Relaxed surfaces of NbN (P-6m2)

Miller indices refer to the conventional cell with roughly a = 3.0 Å, c = 2.9 Å. A slab's termination, or an adsorbate's site, needn't be the most stable one. Unless it was free, the lattice is the bulk crystal's, which may come from another functional.

A (10-10) slab (6 N and 6 Nb atoms), relaxed in r2SCAN with the first 4 atoms held:
12
Lattice="2.8765 0 0 0 2.9529 0 0 0 28.4188" pbc="T T F"
Nb 0 0 12.505
N 1.438 1.476 13.357
Nb 0 1.476 15.062
N 1.438 0 15.914
Nb 0 0 7.407
N 1.438 1.476 8.241
Nb 0 1.476 9.939
N 1.438 0 10.793
Nb 0 0 17.632
N 1.438 1.476 18.474
Nb 0 1.476 20.242
N 1.438 0 20.834

A (11-22) slab (15 N and 15 Nb atoms), relaxed in r2SCAN:
30
Lattice="4.1223 0 0 0 5.1145 0 0 0 29.2033" pbc="T T F"
N 2.287 0.799 7.433
Nb 4.089 5.091 7.456
Nb 3.054 2.59 8.4
N 1.002 3.457 8.53
Nb 2.037 0.005 9.447
N 4.109 0.84 9.437
Nb 0.946 2.569 10.471
N 3.014 3.393 10.468
Nb 4.016 0.005 11.516
N 1.965 0.85 11.516
Nb 2.958 2.557 12.537
N 0.9 3.411 12.541
Nb 1.9 0.001 13.571
N 3.961 0.855 13.574
Nb 0.842 2.56 14.602
N 2.903 3.411 14.602
Nb 3.905 0.001 15.632
N 1.844 0.855 15.629
Nb 2.848 2.557 16.666
N 0.783 3.411 16.662
Nb 1.789 0.005 17.687
N 3.84 0.85 17.687
Nb 0.737 2.569 18.733
N 2.792 3.393 18.735
Nb 3.769 0.005 19.756
N 1.697 0.84 19.766
N 0.681 3.457 20.673
Nb 2.752 2.59 20.804
Nb 1.716 5.091 21.747
N 3.519 0.799 21.771

A (10-11) slab (8 N and 8 Nb atoms), relaxed in r2SCAN with the first 6 atoms held:
16
Lattice="2.9529 0 0 1.4764 3.8489 0 0 0 28.4769" pbc="T T F"
Nb 1.476 2.6 11.531
N 2.953 3.109 13.124
Nb 2.953 0.901 13.442
N 1.476 1.41 15.035
Nb 2.953 3.051 15.353
N 1.476 3.56 16.946
N 1.476 0.662 7.483
Nb 2.953 2.093 7.735
N 1.476 2.66 9.301
Nb 1.476 0.461 9.61
N 2.953 0.968 11.213
Nb 1.476 1.355 17.263
N 2.953 1.841 18.882
Nb 1.476 3.497 19.181
N 1.476 0.108 20.719
Nb 2.953 1.809 21.043

A (20-21) slab (13 N and 13 Nb atoms), relaxed in r2SCAN with the first 10 atoms held:
26
Lattice="2.9529 0 0 1.4764 6.2958 0 0 0 28.9956" pbc="T T F"
Nb 1.476 4.218 12.064
N 2.953 2.558 12.258
Nb 2.953 0.551 13.232
N 2.953 5.186 13.427
Nb 2.953 3.18 14.4
N 1.476 1.519 14.595
Nb 2.953 5.808 15.569
N 1.476 4.148 15.764
Nb 1.476 2.141 16.737
N 2.953 0.48 16.932
Nb 1.476 6.143 7.493
N 2.953 4.699 7.697
Nb 2.953 2.664 8.513
N 1.476 1.003 8.708
Nb 2.953 5.272 9.755
N 1.476 3.579 9.913
Nb 1.476 1.604 10.877
N 1.476 6.249 11.096
Nb 1.476 4.76 17.921
N 2.953 3.111 18.129
Nb 2.953 1.108 19.048
N 2.953 5.732 19.254
Nb 2.953 3.7 20.321
N 1.476 2.005 20.413
Nb 1.476 0.058 21.313
N 1.476 4.826 21.376

A (30-31) slab (15 N and 15 Nb atoms), relaxed in r2SCAN with the first 12 atoms held:
30
Lattice="2.9529 0 0 1.4764 9.0005 0 0 0 26.6307" pbc="T T F"
N 2.953 0.41 11.068
Nb 1.476 4.789 11.476
N 2.953 3.168 11.885
Nb 1.476 7.547 12.294
N 2.953 5.926 12.702
Nb 2.953 1.305 13.111
N 2.953 8.684 13.52
Nb 2.953 4.063 13.928
N 1.476 2.442 14.337
Nb 2.953 6.821 14.746
N 1.476 5.2 15.154
Nb 1.476 0.578 15.563
Nb 1.476 8.84 7.527
N 2.953 7.452 7.907
Nb 2.953 2.707 8.234
N 1.476 1.112 8.618
Nb 2.953 5.551 8.976
N 1.476 3.92 9.394
Nb 2.953 8.278 9.882
N 1.476 6.626 10.252
Nb 1.476 2.038 10.651
N 1.476 7.949 15.971
Nb 1.476 3.347 16.347
N 2.953 1.72 16.76
Nb 1.476 6.088 17.262
N 2.953 4.408 17.585
Nb 1.476 8.836 18.046
N 2.953 7.279 18.222
Nb 2.953 2.595 18.719
N 1.476 1.115 18.983

A (21-31) slab (15 N and 15 Nb atoms), relaxed in r2SCAN with the first 10 atoms held:
30
Lattice="4.1223 0 0 -1.1656 5.751 0 0 0 27.7597" pbc="T T F"
N 0.896 3.098 11.971
Nb 0.842 5.322 12.124
N 2.903 4.943 12.887
Nb -0.108 1.417 13.04
N 1.953 1.038 13.804
Nb 1.899 3.262 13.956
N -0.162 2.883 14.72
Nb -0.216 5.108 14.872
N 1.845 4.729 15.636
Nb 2.957 1.203 15.789
N 0.846 5.351 7.529
Nb 1.922 1.521 7.65
N -0.082 1.574 8.329
Nb -0.1 3.726 8.408
N 1.962 3.315 9.202
Nb 1.92 5.524 9.379
N -0.158 5.146 10.157
Nb 0.942 1.645 10.29
N 3.018 1.248 11.06
Nb 2.953 3.475 11.202
N 0.901 0.824 16.56
Nb 0.848 3.045 16.697
N 2.911 2.648 17.46
Nb 2.842 4.9 17.608
N 0.801 4.508 18.408
Nb 1.873 0.996 18.58
N 3.888 0.574 19.255
Nb -0.2 2.806 19.432
N 1.842 2.58 20.054
Nb 1.953 4.601 20.24

A (31-40) slab (15 N and 15 Nb atoms), relaxed in r2SCAN with the first 12 atoms held:
30
Lattice="2.8765 0 0 0 10.6467 0 0 0 25.1825" pbc="T T F"
N 1.438 9.828 10.7
Nb 0 3.685 10.936
N 1.438 2.047 11.409
Nb 0 6.552 11.646
N 1.438 4.914 12.118
Nb 0 9.418 12.355
N 1.438 7.78 12.828
Nb 0 1.638 13.064
N 1.438 0 13.537
Nb 0 4.504 13.773
N 1.438 2.866 14.246
Nb 0 7.371 14.483
Nb 0 0.05 7.528
N 1.438 9.271 7.96
Nb 0 2.912 8.103
N 1.438 1.3 8.601
Nb 0 5.642 8.847
N 1.438 4.09 9.323
Nb 0 8.631 9.463
N 1.438 6.971 9.935
Nb 0 0.843 10.24
N 1.438 5.723 14.937
Nb 0 10.298 15.217
N 1.438 8.621 15.68
Nb 0 2.447 15.926
N 1.438 0.87 16.172
Nb 0 5.235 16.62
N 1.438 3.717 16.877
Nb 0 7.998 17.253
N 1.438 6.579 17.562

A (30-32) slab (15 N and 15 Nb atoms), relaxed in r2SCAN with the first 10 atoms held:
30
Lattice="2.9529 0 0 0 10.0313 0 0 0 25.0463" pbc="T T F"
Nb 1.476 1.171 11.057
N 0 9.53 11.057
N 1.476 5.752 11.79
Nb 0 7.424 11.79
N 0 1.973 12.523
Nb 1.476 3.645 12.523
N 1.476 8.226 13.256
Nb 0 9.898 13.256
N 0 4.448 13.99
Nb 1.476 6.12 13.99
N 1.476 8.391 7.506
Nb 0 9.824 7.475
N 0 4.725 8.209
Nb 1.476 6.197 8.176
N 1.476 0.827 8.819
Nb 0 2.502 8.811
N 0 7.037 9.616
Nb 1.476 8.716 9.622
N 1.476 3.253 10.295
Nb 0 4.951 10.324
N 1.476 0.674 14.741
Nb 0 2.352 14.715
N 0 6.919 15.433
Nb 1.476 8.609 15.43
N 1.476 3.077 16.166
Nb 0 4.784 16.268
Nb 1.476 1.041 16.87
N 0 9.355 16.856
N 1.476 5.783 17.447
Nb 0 7.309 17.546

A (10-12) slab (12 N and 12 Nb atoms), relaxed in r2SCAN with the first 10 atoms held:
24
Lattice="2.9529 0 0 0 5.8679 0 0 0 29.4052" pbc="T T F"
Nb 1.476 0.591 11.986
N 1.476 2.782 12.404
Nb 0 4.23 13.24
N 0 0.553 13.658
Nb 1.476 2.001 14.494
N 1.476 4.192 14.912
Nb 0 5.64 15.747
N 0 1.963 16.165
Nb 1.476 3.411 17.001
N 1.476 5.602 17.419
N 1.476 0.556 7.506
Nb 0 1.534 8.243
N 0 3.627 8.777
Nb 1.476 5.045 9.383
N 1.476 1.41 10.001
Nb 0 2.85 10.751
N 0 5.03 11.136
Nb 0 1.19 18.267
N 0 3.351 18.673
Nb 1.476 4.811 19.499
N 1.476 1.13 19.948
Nb 0 2.601 20.814
N 0 4.773 21.084
Nb 1.476 0.342 21.912

A (30-32) slab (30 N and 30 Nb atoms), relaxed in r2SCAN with the first 24 atoms held:
60
Lattice="2.9529 0 0 0 20.0626 0 0 0 25.7796" pbc="T T F"
Nb 1.476 1.171 11.057
N 0 9.53 11.057
Nb 1.476 11.202 11.057
N 0 19.561 11.057
N 1.476 5.752 11.79
Nb 0 7.424 11.79
N 1.476 15.783 11.79
Nb 0 17.455 11.79
N 0 1.973 12.523
Nb 1.476 3.645 12.523
N 0 12.005 12.523
Nb 1.476 13.677 12.523
N 1.476 8.226 13.256
Nb 0 9.898 13.256
N 1.476 18.258 13.256
Nb 0 19.929 13.256
N 0 4.448 13.99
Nb 1.476 6.12 13.99
N 0 14.479 13.99
Nb 1.476 16.151 13.99
N 1.476 0.67 14.723
Nb 0 2.341 14.723
N 1.476 10.701 14.723
Nb 0 12.373 14.723
N 1.476 18.41 7.509
Nb 0 19.853 7.472
N 0 4.623 8.242
Nb 1.476 6.083 8.212
N 0 14.789 8.189
Nb 1.476 16.223 8.174
N 1.476 0.824 8.812
Nb 0 2.499 8.824
N 1.476 10.957 8.947
Nb 0 12.442 8.902
N 0 7.092 9.558
Nb 1.476 8.764 9.552
N 0 17.068 9.623
Nb 1.476 18.745 9.622
N 1.476 3.245 10.314
N 1.476 13.296 10.322
Nb 0 14.975 10.321
Nb 0 4.951 10.351
N 0 6.923 15.433
Nb 1.476 8.61 15.429
Nb 1.476 18.631 15.449
N 0 16.953 15.474
N 1.476 3.066 16.171
N 1.476 13.175 16.165
Nb 0 14.863 16.163
Nb 0 4.778 16.263
Nb 1.476 1.032 16.88
N 0 9.345 16.886
N 0 19.373 16.864
Nb 1.476 11.044 16.991
N 1.476 5.773 17.443
Nb 0 7.295 17.547
N 1.476 15.613 17.592
Nb 0 17.336 17.6
N 0 12.04 18.171
Nb 1.476 13.57 18.28

A (11-21) slab (24 N and 24 Nb atoms), relaxed in r2SCAN:
48
Lattice="5.1145 0 0 0 6.4666 0 0 0 30.5422" pbc="T T F"
Nb 4.943 0.105 7.555
N 0.781 1.837 8.085
N 3.521 5.251 8.173
Nb 2.568 0.738 8.726
Nb 5.08 3.865 8.659
N 0.841 5.805 9.316
N 3.457 2.599 9.458
Nb 0.004 1.343 10.049
Nb 2.57 4.568 9.965
N 3.389 0.06 10.675
N 0.87 3.307 10.66
Nb 2.577 2.034 11.344
Nb 0.007 5.24 11.311
N 0.853 0.725 11.991
N 3.416 3.977 11.984
Nb 2.561 5.925 12.633
Nb 0.012 2.701 12.651
N 3.419 1.413 13.304
N 0.862 4.652 13.299
Nb 0.008 0.135 13.954
Nb 2.566 3.373 13.959
N 0.859 2.09 14.615
N 3.419 5.326 14.612
Nb 2.565 0.81 15.269
Nb 0.008 4.047 15.274
N 3.416 2.767 15.927
N 0.861 5.998 15.93
Nb 0.009 1.484 16.583
Nb 2.565 4.722 16.588
N 3.419 0.205 17.243
N 0.862 3.444 17.238
Nb 2.569 2.156 17.891
Nb 0.003 5.399 17.909
N 0.859 0.88 18.558
N 3.41 4.132 18.551
Nb 0.02 2.823 19.198
Nb 2.564 6.084 19.231
N 3.427 1.55 19.882
N 0.832 4.797 19.867
Nb 2.561 3.514 20.494
Nb 0.013 0.289 20.577
N 0.9 2.258 21.084
N 3.398 5.518 21.226
Nb 0.011 4.119 21.816
Nb 2.523 0.992 21.883
N 0.964 6.073 22.369
N 3.338 3.021 22.457
Nb 2.386 4.752 22.987

A (22-41) slab (15 N and 15 Nb atoms), relaxed in r2SCAN with the first 12 atoms held:
30
Lattice="5.1145 0 0 2.5573 5.9394 0 0 0 25.1482" pbc="T T F"
N 1.705 0.659 10.608
Nb 5.115 2.052 10.965
N 1.705 3.445 11.323
Nb 5.115 4.838 11.68
N 4.262 0.292 12.038
Nb 2.557 1.685 12.395
N 4.262 3.078 12.753
Nb 2.557 4.471 13.11
N 4.262 5.864 13.468
Nb 5.115 1.318 13.825
N 1.705 2.711 14.183
Nb 5.115 4.104 14.54
Nb 2.701 5.873 7.54
N 1.583 1.322 7.893
Nb 5.196 2.715 8.138
N 6.734 4.23 8.47
Nb 5.092 5.583 8.85
N 4.276 1.029 9.145
Nb 2.554 2.428 9.48
N 4.254 3.815 9.874
Nb 2.538 5.192 10.264
N 6.831 5.512 14.888
Nb 2.533 0.955 15.288
N 4.233 2.315 15.665
Nb 2.581 3.739 15.963
N 4.237 5.079 16.25
Nb 5.147 0.608 16.674
N 1.538 2.05 16.908
Nb 5.372 3.632 17.341
N 6.851 4.815 17.583

A (22-41) slab (30 N and 30 Nb atoms), relaxed in r2SCAN:
60
Lattice="5.1145 0 0 0 11.8789 0 0 0 25.5057" pbc="T T F"
N 1.771 1.34 7.546
Nb 0.283 2.451 7.792
Nb 2.682 8.673 7.907
N 1.502 4.085 8.235
N 4.136 10.065 8.253
Nb 0.064 5.5 8.528
Nb 2.604 11.477 8.451
N 1.589 7.031 8.829
N 4.246 1.086 8.898
Nb 2.592 2.42 9.206
Nb 5.071 8.373 9.207
N 4.236 3.838 9.517
N 1.707 9.772 9.493
Nb 2.536 5.211 9.827
Nb 5.099 11.15 9.861
N 4.241 6.598 10.234
N 1.718 0.656 10.263
Nb 0.001 2.05 10.625
Nb 2.524 7.982 10.618
N 1.718 3.456 10.98
N 4.266 9.392 10.991
Nb 5.101 4.845 11.314
Nb 2.551 10.78 11.315
N 4.268 0.286 11.68
N 1.695 6.227 11.675
Nb 2.566 1.685 12.042
Nb 5.098 7.621 12.049
N 4.262 3.088 12.396
N 1.696 9.023 12.394
Nb 2.554 4.473 12.751
Nb 5.111 10.41 12.755
N 4.253 5.859 13.112
N 1.705 11.794 13.11
Nb 0.009 1.318 13.464
Nb 2.541 7.261 13.457
N 1.711 2.717 13.826
N 4.252 8.655 13.831
Nb 5.108 4.102 14.191
Nb 2.543 10.038 14.192
N 1.709 5.491 14.514
N 4.275 11.426 14.526
Nb 2.558 0.953 14.881
Nb 5.082 6.9 14.887
N 4.275 2.348 15.243
N 1.684 8.284 15.271
Nb 2.542 3.732 15.645
Nb 5.093 9.671 15.679
N 4.265 5.11 16.013
N 1.679 11.044 15.989
Nb 0.035 0.583 16.299
Nb 2.514 6.509 16.299
N 1.689 1.917 16.607
N 4.147 7.851 16.677
Nb 2.621 9.382 16.977
Nb 0.046 3.405 17.055
N 1.579 4.817 17.253
N 4.06 10.798 17.27
Nb 0.125 6.209 17.598
Nb 2.841 0.552 17.714
N 4.329 1.663 17.96

A (21-30) slab (15 N and 15 Nb atoms), relaxed in r2SCAN with the first 10 atoms held:
30
Lattice="2.8765 0 0 0 7.8126 0 0 0 28.634" pbc="T T F"
Nb 0 6.138 12.223
N 1.438 4.464 12.545
Nb 0 1.116 13.189
N 1.438 7.255 13.512
Nb 0 3.906 14.156
N 1.438 2.232 14.478
Nb 0 6.696 15.122
N 1.438 5.022 15.445
Nb 0 1.674 16.089
N 1.438 0 16.411
Nb 0 0.025 7.537
N 1.438 6.377 7.818
Nb 0 2.736 8.375
N 1.438 1.154 8.758
Nb 0 5.618 9.263
N 1.438 3.925 9.582
Nb 0 0.566 10.329
N 1.438 6.688 10.621
Nb 0 3.364 11.237
N 1.438 1.693 11.594
Nb 0 4.464 17.055
N 1.438 2.78 17.375
Nb 0 7.261 18.019
N 1.438 5.581 18.327
Nb 0 2.275 19.012
N 1.438 0.583 19.322
Nb 0 4.977 19.959
N 1.438 3.418 20.087
Nb 0 7.66 20.841
N 1.438 6.216 21.023

A (21-32) slab (30 N and 30 Nb atoms), relaxed in r2SCAN with the first 24 atoms held:
60
Lattice="6.569 0 0 -0.1355 8.2436 0 0 0 26.8134" pbc="T T F"
Nb 6.501 0.949 11.401
Nb 6.433 5.07 11.401
N 4.476 4.034 11.669
N 4.409 8.156 11.669
Nb 3.847 1.963 12.203
Nb 3.779 6.084 12.203
N 1.889 0.927 12.471
N 1.822 5.049 12.471
Nb 1.192 2.977 13.006
Nb 1.124 7.099 13.006
N 5.804 1.941 13.273
N 5.736 6.063 13.273
Nb 5.106 3.991 13.808
Nb 5.038 8.113 13.808
N 3.149 2.955 14.075
N 3.081 7.077 14.075
Nb 2.519 0.883 14.61
Nb 2.451 5.005 14.61
N 0.494 3.969 14.877
N 0.426 8.091 14.877
Nb 6.433 1.897 15.412
Nb 6.366 6.019 15.412
N 4.476 0.861 15.68
N 4.409 4.983 15.68
Nb -0.07 8.113 7.524
N 4.633 7.41 7.659
N 4.552 3.06 7.834
Nb 3.893 0.975 8.217
Nb 3.919 4.851 8.169
N 1.934 0.062 8.537
N 2.002 4.218 8.511
Nb 1.294 2.099 8.916
Nb 1.149 6.124 9.012
N 5.941 1 9.257
N 5.77 5.162 9.351
Nb 5.206 3.034 9.795
Nb 5.095 7.161 9.789
N 3.232 1.987 10.064
N 3.151 6.139 10.052
Nb 2.533 4.076 10.593
Nb 2.438 8.183 10.584
N 0.579 3.033 10.859
N 0.499 7.131 10.865
Nb 3.797 2.92 16.219
Nb 3.695 7.036 16.219
N 1.844 1.861 16.493
N 1.75 5.991 16.496
Nb 1.132 3.929 16.988
Nb 1.013 8.037 17.05
N 5.613 6.969 17.205
N 5.736 2.853 17.308
Nb 5.124 0.771 17.837
Nb 5.031 4.991 17.838
N 3.054 3.913 17.974
N 2.938 7.952 18.076
Nb 2.435 1.861 18.557
Nb 2.389 5.94 18.557
N 0.482 0.943 18.728
N 0.428 4.783 18.854
Nb -0.017 2.878 19.293

A (20-23) slab (15 N and 15 Nb atoms), relaxed in r2SCAN with the first 12 atoms held:
30
Lattice="2.9529 0 0 1.4764 9.5892 0 0 0 26.1588" pbc="T T F"
Nb 1.476 7.223 11.098
N 1.476 9.45 11.226
Nb 1.476 1.406 11.865
N 1.476 3.632 11.993
Nb 2.953 5.177 12.632
N 2.953 7.404 12.76
Nb 1.476 8.949 13.399
N 2.953 1.586 13.527
Nb 1.476 3.131 14.166
N 1.476 5.358 14.294
Nb 2.953 6.903 14.933
N 2.953 9.13 15.061
N 1.476 0.767 7.415
Nb 2.953 1.813 8.033
N 2.953 4.118 8.286
Nb 1.476 5.481 8.823
N 1.476 7.719 9.048
Nb 2.953 9.19 9.473
N 1.476 1.95 9.774
Nb 2.953 3.479 10.348
N 2.953 5.682 10.478
Nb 2.953 1.077 15.711
N 2.953 3.282 15.843
Nb 1.476 4.842 16.442
N 1.476 7.064 16.611
N 1.476 1.264 17.297
Nb 2.953 8.638 17.284
Nb 2.953 2.816 17.952
N 2.953 4.977 18.021
Nb 1.476 6.527 18.668
